Relaxed crystal structures

Zr2Pt2InSb (P-4m2), relaxed in r2SCAN:
{"group": "P-4m2", "cell": {"a": 4.515, "c": 6.375}, "sites": [["In", "1a", 0, 0, 0], ["Sb", "1c", 0.5, 0.5, 0.5], ["Zr", "1b", 0.5, 0.5, 0], ["Zr", "1d", 0, 0, 0.5], ["Pt", "2g", 0, 0.5, 0.2558]]}

Zr3NiPt2In2Sb (Imm2), relaxed in r2SCAN:
{"group": "Imm2", "cell": {"a": 4.351, "b": 13.536, "c": 6.394}, "sites": [["Sb", "2a", 0, 0, 0.995], ["In", "4d", 0, 0.3391, 0.0154], ["Zr", "2a", 0, 0, 0.516], ["Zr", "4d", 0, 0.3322, 0.4935], ["Pt", "4d", 0, 0.1651, 0.2496], ["Ni", "2b", 0, 0.5, 0.2626]]}

Zr5Ni2Pt3In3Sb2 (C2), relaxed in r2SCAN:
{"group": "C2", "cell": {"a": 14.068, "b": 6.293, "c": 9.893, "beta": 134.77}, "sites": [["In", "2a", 0, 0, 0], ["In", "4c", 0.2962, 0.5159, 0.2033], ["Sb", "4c", 0.8907, 0.5073, 0.5935], ["Zr", "2a", 0, 0.5253, 0], ["Zr", "4c", 0.8991, 0.0068, 0.599], ["Zr", "4c", 0.293, 0.0058, 0.1956], ["Pt", "4c", 0.0973, 0.263, 0.8962], ["Pt", "2b", 0, 0.7529, 0.5], ["Ni", "4c", 0.7997, 0.7602, 0.6928]]}

Zr3NiPt2In2Te (Imm2), relaxed in PBEsol:
{"group": "Imm2", "cell": {"a": 4.419, "b": 13.288, "c": 6.284}, "sites": [["Te", "2a", 0, 0, 0.995], ["In", "4d", 0, 0.3403, 0.0084], ["Zr", "2a", 0, 0, 0.5197], ["Zr", "4d", 0, 0.3284, 0.4948], ["Pt", "4d", 0, 0.165, 0.2505], ["Ni", "2b", 0, 0.5, 0.2667]]}

Zr10Ni4Pt6In6Sb3Te (P1), relaxed in r2SCAN:
{"group": "P1", "cell": {"a": 9.893, "b": 9.995, "c": 6.291, "alpha": 90, "beta": 89.96, "gamma": 89.88}, "sites": [["In", "1a", 0, 0, 0], ["In", "1a", 0.5007, 0.5014, 0.5021], ["In", "1a", 0.0931, 0.2958, 0.5181], ["In", "1a", 0.9081, 0.7039, 0.5149], ["In", "1a", 0.5934, 0.7964, 0.0169], ["In", "1a", 0.4074, 0.2047, 0.0169], ["Te", "1a", 0.2967, 0.8882, 0.507], ["Sb", "1a", 0.7025, 0.1102, 0.5049], ["Sb", "1a", 0.7976, 0.3905, 0.0068], ["Sb", "1a", 0.2032, 0.6098, 0.0072], ["Zr", "1a", -0.0023, 0.0015, 0.5238], ["Zr", "1a", 0.5004, 0.5009, 0.0261], ["Zr", "1a", 0.3007, 0.9009, 0.0063], ["Zr", "1a", 0.6993, 0.1003, 0.0047], ["Zr", "1a", 0.8007, 0.4, 0.5064], ["Zr", "1a", 0.199, 0.5972, 0.5063], ["Zr", "1a", 0.0983, 0.2914, 0.0089], ["Zr", "1a", 0.9032, 0.7076, 0.0063], ["Zr", "1a", 0.6007, 0.7926, 0.5087], ["Zr", "1a", 0.4034, 0.2106, 0.5079], ["Pt", "1a", 0.2016, 0.0977, 0.2635], ["Pt", "1a", 0.799, 0.903, 0.2631], ["Pt", "1a", 0.7022, 0.598, 0.7639], ["Pt", "1a", 0.299, 0.4031, 0.7645], ["Pt", "1a", 0.5007, 0.0008, 0.7533], ["Pt", "1a", 0.0006, 0.4994, 0.2525], ["Ni", "1a", 0.1083, 0.8001, 0.7592], ["Ni", "1a", 0.8928, 0.1997, 0.7592], ["Ni", "1a", 0.6068, 0.3007, 0.2604], ["Ni", "1a", 0.3927, 0.7013, 0.2608]]}
